Relaxed structures: Ba2Ir2BSn2

In Ba2Ir2BSn2, one Sn atom in 8 was replaced by Sb or Pb. All runs used one cell of 28 atoms, in which the atoms and the lattice relaxed.

Ba2Ir2BSn2 (C2/m), relaxed in r2SCAN:
{"group": "C2/m", "cell": {"a": 12.441, "b": 4.608, "c": 8.156, "beta": 128.2}, "sites": [["B", "2a", 0, 0, 0], ["Ba", "4i", 0.0572, 0.5, 0.3028], ["Ir", "4i", 0.1801, 0, 0.0719], ["Sn", "4i", 0.1904, 0, 0.7572]]}

Ba2Ir2BSn2 (C2/m), relaxed in PBEsol:
{"group": "C2/m", "cell": {"a": 12.241, "b": 4.61, "c": 8.077, "beta": 130.53}, "sites": [["B", "2a", 0, 0, 0], ["Ba", "4i", 0.063, 0.5, 0.3005], ["Ir", "4i", 0.1878, 0, 0.0809], ["Sn", "4i", 0.1752, 0, 0.7423]]}

Ba2Ir2BSn2 (C2/m), relaxed in r2SCAN+rVV10:
{"group": "C2/m", "cell": {"a": 12.336, "b": 4.619, "c": 8.102, "beta": 129.45}, "sites": [["B", "2a", 0, 0, 0], ["Ba", "4i", 0.0611, 0.5, 0.3034], ["Ir", "4i", 0.1844, 0, 0.0784], ["Sn", "4i", 0.1825, 0, 0.7507]]}

Ba2Ir2BSn2 (C2/m), relaxed in HSE06:
{"group": "C2/m", "cell": {"a": 12.324, "b": 4.628, "c": 8.147, "beta": 129.23}, "sites": [["B", "2a", 0, 0, 0], ["Ba", "4i", 0.06, 0.5, 0.3007], ["Ir", "4i", 0.1841, 0, 0.0775], ["Sn", "4i", 0.1839, 0, 0.7542]]}

Ba2Ir2BSn2 (C2/m), relaxed in HISS:
{"group": "C2/m", "cell": {"a": 12.283, "b": 4.599, "c": 8.142, "beta": 128.45}, "sites": [["B", "2a", 0, 0, 0], ["Ba", "4i", 0.0579, 0.5, 0.3018], ["Ir", "4i", 0.182, 0, 0.0719], ["Sn", "4i", 0.1901, 0, 0.7579]]}

Sb substituting for Sn in Ba2Ir2BSn2 (C2/m), 1 in 8, relaxed in r2SCAN:
28
Lattice="0 9.1719 0 5.1588 -4.586 -6.3145 -7.2623 4.586 -6.6432" pbc="T T T"
Ba -2.973 2.293 -11.02
Ba -2.974 6.879 -11.036
Ba -0.187 -0.006 -8.412
Ba -0.187 4.592 -8.412
Sn -3.616 4.586 -8.106
Sn -3.616 9.171 -8.106
Sb 2.6 2.293 -8.002
Sn 2.615 -2.293 -7.943
Ir -2.911 2.293 -6.964
Ir -2.914 6.879 -6.957
Ir 3.274 0.027 -6.802
Ir 3.274 4.559 -6.802
B -1.041 2.293 -6.475
B -1.046 6.879 -6.463
B 5.148 -4.577 -6.306
B 5.148 -0.008 -6.306
Ir -5.402 4.585 -6.153
Ir -5.402 9.173 -6.153
Ir 0.853 2.293 -6.05
Ir 0.832 6.879 -5.99
Sn -4.712 6.879 -5.012
Sn -4.697 11.465 -5.006
Sn 1.506 0.006 -4.836
Sn 1.506 4.58 -4.836
Ba -1.925 4.583 -4.543
Ba -1.925 9.175 -4.543
Ba 0.879 2.293 -1.933
Ba 0.865 6.879 -1.913

Sb substituting for Sn in Ba2Ir2BSn2 (C2/m), 1 in 8, relaxed in PBEsol:
28
Lattice="0 9.1772 0 5.2193 -4.5886 -6.1636 -7.0236 4.5886 -6.2199" pbc="T T T"
Ba -2.633 2.294 -10.524
Ba -2.623 6.883 -10.528
Ba -0.084 -0.001 -8.048
Ba -0.084 4.589 -8.048
Sn 2.644 -2.294 -7.763
Sb 2.645 2.294 -7.807
Sn -3.499 4.587 -7.79
Sn -3.499 9.179 -7.79
Ir -2.768 2.294 -6.67
Ir -2.774 6.883 -6.671
Ir 3.33 0.022 -6.636
Ir 3.33 4.566 -6.636
B 5.211 -0.006 -6.155
B -0.892 2.294 -6.182
B 5.211 4.594 -6.155
B -0.899 6.883 -6.181
Ir 1.008 2.294 -5.764
Ir -5.154 4.586 -5.74
Ir 0.985 6.883 -5.714
Ir -5.154 9.18 -5.74
Sn 1.685 0.004 -4.581
Sn 1.685 4.584 -4.581
Sn -4.451 6.883 -4.631
Sn -4.429 11.471 -4.614
Ba -1.727 4.589 -4.331
Ba -1.727 9.177 -4.331
Ba 0.826 2.294 -1.859
Ba 0.816 6.883 -1.841

Sb substituting for Sn in Ba2Ir2BSn2 (C2/m), 1 in 8, relaxed in r2SCAN+rVV10:
28
Lattice="0 9.1542 0 5.1566 -4.5771 -6.2467 -7.1825 4.5771 -6.5092" pbc="T T T"
Ba -2.882 6.866 -10.852
Ba -2.883 2.289 -10.836
Ba -0.162 -0.005 -8.292
Ba -0.162 4.583 -8.292
Sn -3.576 4.578 -8.001
Sn -3.576 9.153 -8.001
Sn 2.615 -2.289 -7.871
Sb 2.602 2.289 -7.924
Ir -2.877 2.289 -6.863
Ir -2.875 6.866 -6.856
Ir 3.272 0.024 -6.73
Ir 3.272 4.553 -6.73
B -1.005 2.289 -6.374
B -1.006 6.866 -6.361
B 5.147 -4.569 -6.238
B 5.147 -0.008 -6.238
Ir -5.32 4.576 -6.022
Ir -5.32 9.155 -6.022
Ir 0.889 2.289 -5.949
Ir 0.873 6.866 -5.892
Sn -4.635 6.866 -4.886
Sn -4.62 11.443 -4.877
Sn 1.542 0.006 -4.74
Sn 1.542 4.571 -4.74
Ba -1.871 4.574 -4.461
Ba -1.871 9.157 -4.461
Ba 0.864 2.289 -1.915
Ba 0.851 6.866 -1.896

Sb substituting for Sn in Ba2Ir2BSn2 (C2/m), 1 in 8, relaxed in HSE06:
28
Lattice="0 9.1728 0 5.1571 -4.5864 -6.3089 -7.173 4.5864 -6.5663" pbc="T T T"
Ba -2.875 2.293 -10.95
Ba -2.878 6.88 -10.973
Ba -0.154 -0.006 -8.355
Ba -0.154 4.592 -8.355
Sb 2.614 2.293 -7.977
Sn -3.558 4.588 -8.045
Sn -3.558 9.171 -8.045
Sn 2.631 -2.293 -7.926
Ir -2.87 2.293 -6.914
Ir -2.865 6.88 -6.904
Ir 3.272 0.026 -6.788
Ir 3.272 4.56 -6.788
B -1 2.293 -6.436
B -0.998 6.88 -6.417
B 5.146 -4.578 -6.302
B 5.146 -0.009 -6.302
Ir -5.315 4.586 -6.086
Ir -5.315 9.173 -6.086
Ir 0.894 2.293 -6.022
Ir 0.881 6.88 -5.96
Sn -4.637 6.88 -4.951
Sn -4.625 11.466 -4.945
Sn 1.534 0.007 -4.813
Sn 1.534 4.579 -4.813
Ba -1.872 4.583 -4.516
Ba -1.872 9.176 -4.516
Ba 0.872 2.293 -1.917
Ba 0.853 6.88 -1.896

Pb substituting for Sn in Ba2Ir2BSn2 (C2/m), 1 in 8, relaxed in r2SCAN:
28
Lattice="0 9.2376 0 5.2005 -4.6188 -6.2902 -7.2568 4.6188 -6.5673" pbc="T T T"
Ba -2.915 2.309 -10.931
Ba -2.926 6.928 -10.942
Ba -0.175 -0.016 -8.344
Ba -0.175 4.635 -8.344
Pb 2.588 2.309 -7.986
Sn -3.624 4.623 -8.044
Sn -3.624 9.233 -8.044
Sn 2.609 -2.309 -7.899
Ir -2.919 2.309 -6.937
Ir -2.894 6.928 -6.929
Ir 3.351 -0.031 -6.774
Ir 3.351 4.65 -6.774
B -7.241 4.625 -6.555
B -7.241 9.231 -6.555
B -1.048 2.309 -6.443
B -1.028 6.928 -6.416
Ir -5.372 4.618 -6.058
Ir -5.372 9.238 -6.058
Ir 0.807 2.309 -5.912
Ir 0.842 6.928 -5.919
Sn -4.658 6.928 -4.952
Sn -4.669 11.547 -4.948
Sn 1.567 0.004 -4.821
Sn 1.567 4.615 -4.821
Ba -1.885 4.6 -4.524
Ba -1.885 9.257 -4.524
Ba 0.862 2.309 -1.916
Ba 0.862 6.928 -1.913

Pb substituting for Sn in Ba2Ir2BSn2 (C2/m), 1 in 8, relaxed in PBEsol:
28
Lattice="0 9.24 0 5.2479 -4.62 -6.1437 -7.0178 4.62 -6.1621" pbc="T T T"
Ba -2.579 2.31 -10.452
Ba -2.587 6.93 -10.464
Ba -0.081 -0.009 -7.994
Ba -0.081 4.629 -7.994
Pb 2.608 2.31 -7.781
Sn 2.621 -2.31 -7.736
Sn -3.511 4.623 -7.744
Sn -3.511 9.237 -7.744
Ir -2.788 2.31 -6.653
Ir -2.744 6.93 -6.662
Ir 3.392 -0.039 -6.621
Ir 3.392 4.659 -6.621
B -0.911 2.31 -6.161
B -7.003 4.626 -6.151
B -7.003 9.234 -6.151
B -0.875 6.93 -6.145
Ir -5.127 4.613 -5.662
Ir 1 6.93 -5.651
Ir -5.127 9.247 -5.662
Ir 0.947 2.31 -5.622
Sn 1.74 0.001 -4.567
Sn 1.74 4.619 -4.567
Sn -4.397 6.93 -4.603
Sn -4.397 11.55 -4.564
Ba -1.692 4.609 -4.32
Ba -1.692 9.251 -4.32
Ba 0.809 2.31 -1.845
Ba 0.813 6.93 -1.841

Pb substituting for Sn in Ba2Ir2BSn2 (C2/m), 1 in 8, relaxed in r2SCAN+rVV10:
28
Lattice="0 9.2579 0 5.2211 -4.6289 -6.1995 -7.1362 4.6289 -6.3491" pbc="T T T"
Ba -2.745 2.314 -10.653
Ba -2.753 6.943 -10.664
Ba -0.132 -0.012 -8.158
Ba -0.132 4.641 -8.158
Pb 2.584 2.314 -7.861
Sn -3.577 4.633 -7.869
Sn -3.577 9.254 -7.869
Sn 2.603 -2.314 -7.789
Ir -2.847 2.314 -6.791
Ir -2.818 6.943 -6.789
Ir 3.374 -0.034 -6.693
Ir 3.374 4.663 -6.693
B -0.978 2.314 -6.286
B -7.121 4.636 -6.338
B -0.955 6.943 -6.263
B -7.121 9.251 -6.338
Ir -5.253 4.625 -5.833
Ir 0.913 6.943 -5.755
Ir -5.253 9.261 -5.833
Ir 0.874 2.314 -5.74
Sn -4.518 6.943 -4.767
Sn 1.662 0.002 -4.687
Sn 1.662 4.627 -4.687
Sn -4.523 11.572 -4.75
Ba -1.786 4.614 -4.398
Ba -1.786 9.273 -4.398
Ba 0.832 2.314 -1.887
Ba 0.831 6.943 -1.883

Pb substituting for Sn in Ba2Ir2BSn2 (C2/m), 1 in 8, relaxed in HSE06:
28
Lattice="0 9.267 0 5.2227 -4.6335 -6.2699 -7.1288 4.6335 -6.4147" pbc="T T T"
Ba -2.74 2.317 -10.784
Ba -2.751 6.95 -10.795
Ba -0.125 -0.016 -8.23
Ba -0.125 4.65 -8.23
Pb 2.594 2.317 -7.927
Sn -3.561 4.637 -7.928
Sn -3.561 9.264 -7.928
Sn 2.62 -2.317 -7.847
Ir 3.376 -0.033 -6.753
Ir -2.841 2.317 -6.85
Ir 3.376 4.666 -6.753
Ir -2.812 6.95 -6.848
B -0.972 2.317 -6.355
B -7.114 4.641 -6.403
B -7.114 9.26 -6.403
B -0.95 6.95 -6.33
Ir -5.247 4.631 -5.907
Ir -5.247 9.27 -5.907
Ir 0.879 2.317 -5.821
Ir 0.916 6.95 -5.832
Sn 1.654 0.003 -4.763
Sn 1.654 4.631 -4.763
Sn -4.521 6.95 -4.841
Sn -4.529 11.584 -4.826
Ba -1.785 4.617 -4.464
Ba -1.785 9.284 -4.464
Ba 0.838 2.317 -1.89
Ba 0.836 6.95 -1.886

Pb substituting for Sn in Ba2Ir2BSn2 (C2/m), 1 in 8, relaxed in HISS:
28
Lattice="0 9.2206 0 5.1742 -4.6103 -6.2968 -7.131 4.6103 -6.5006" pbc="T T T"
Ba -2.806 2.305 -10.878
Ba -2.819 6.915 -10.89
Ba -0.134 -0.018 -8.306
Ba -0.134 4.629 -8.306
Pb 2.596 2.305 -7.969
Sn -3.535 4.614 -7.983
Sn -3.535 9.217 -7.983
Sn 2.626 -2.305 -7.873
Ir -2.862 2.305 -6.892
Ir -2.839 6.915 -6.884
Ir 3.327 -0.029 -6.766
Ir 3.327 4.64 -6.766
B -7.118 4.618 -6.489
B -7.118 9.213 -6.489
B -0.993 2.305 -6.413
B -0.977 6.915 -6.383
Ir -5.252 4.609 -6.007
Ir -5.252 9.222 -6.007
Ir 0.858 2.305 -5.902
Ir 0.888 6.915 -5.902
Sn -4.572 6.915 -4.916
Sn -4.583 11.526 -4.913
Sn 1.577 0.004 -4.819
Sn 1.577 4.606 -4.819
Ba -1.827 4.592 -4.501
Ba -1.827 9.239 -4.501
Ba 0.857 2.305 -1.908
Ba 0.851 6.915 -1.904
